Relaxed crystal structures

PbEu2SnTe4 (P4/mmm), relaxed in r2SCAN:
{"group": "P4/mmm", "cell": {"a": 4.612, "c": 13.073}, "sites": [["Pb", "1a", 0, 0, 0], ["Eu", "2h", 0.5, 0.5, 0.2505], ["Sn", "1b", 0, 0, 0.5], ["Te", "1c", 0.5, 0.5, 0], ["Te", "1d", 0.5, 0.5, 0.5], ["Te", "2g", 0, 0, 0.253]]}

Eu6PbSnO2 (P4/mmm), relaxed in r2SCAN:
{"group": "P4/mmm", "cell": {"a": 5.018, "c": 10.035}, "sites": [["Pb", "1a", 0, 0, 0], ["Sn", "1b", 0, 0, 0.5], ["O", "2h", 0.5, 0.5, 0.2502], ["Eu", "1c", 0.5, 0.5, 0], ["Eu", "1d", 0.5, 0.5, 0.5], ["Eu", "4i", 0, 0.5, 0.2517]]}

Li2EuYbH6 (P4/mmm), relaxed in r2SCAN:
{"group": "P4/mmm", "cell": {"a": 3.64, "c": 7.298}, "sites": [["Eu", "1a", 0, 0, 0], ["Yb", "1b", 0, 0, 0.5], ["Li", "2h", 0.5, 0.5, 0.2575], ["H", "1c", 0.5, 0.5, 0], ["H", "1d", 0.5, 0.5, 0.5], ["H", "4i", 0, 0.5, 0.2621]]}

Li2Eu2H5F (P4/mmm), relaxed in r2SCAN:
{"group": "P4/mmm", "cell": {"a": 3.743, "c": 7.522}, "sites": [["Eu", "1a", 0, 0, 0], ["Eu", "1b", 0, 0, 0.5], ["Li", "2h", 0.5, 0.5, 0.2538], ["F", "1c", 0.5, 0.5, 0], ["H", "1d", 0.5, 0.5, 0.5], ["H", "4i", 0, 0.5, 0.2565]]}

LiEu2MgH6 (P4/mmm), relaxed in r2SCAN:
{"group": "P4/mmm", "cell": {"a": 3.823, "c": 7.673}, "sites": [["Mg", "1a", 0, 0, 0], ["Li", "1b", 0, 0, 0.5], ["Eu", "2h", 0.5, 0.5, 0.2659], ["H", "2f", 0, 0.5, 0], ["H", "2e", 0, 0.5, 0.5], ["H", "2g", 0, 0, 0.2479]]}

Li2RaEuH6 (P4/mmm), relaxed in r2SCAN:
{"group": "P4/mmm", "cell": {"a": 3.919, "c": 7.905}, "sites": [["Eu", "1a", 0, 0, 0], ["Ra", "1b", 0, 0, 0.5], ["Li", "2h", 0.5, 0.5, 0.2286], ["H", "1c", 0.5, 0.5, 0], ["H", "1d", 0.5, 0.5, 0.5], ["H", "4i", 0, 0.5, 0.2276]]}

Li4EuYbSn2 (P4/mmm), relaxed in r2SCAN:
{"group": "P4/mmm", "cell": {"a": 4.911, "c": 6.945}, "sites": [["Eu", "1a", 0, 0, 0], ["Yb", "1d", 0.5, 0.5, 0.5], ["Sn", "1c", 0.5, 0.5, 0], ["Sn", "1b", 0, 0, 0.5], ["Li", "4i", 0, 0.5, 0.252]]}
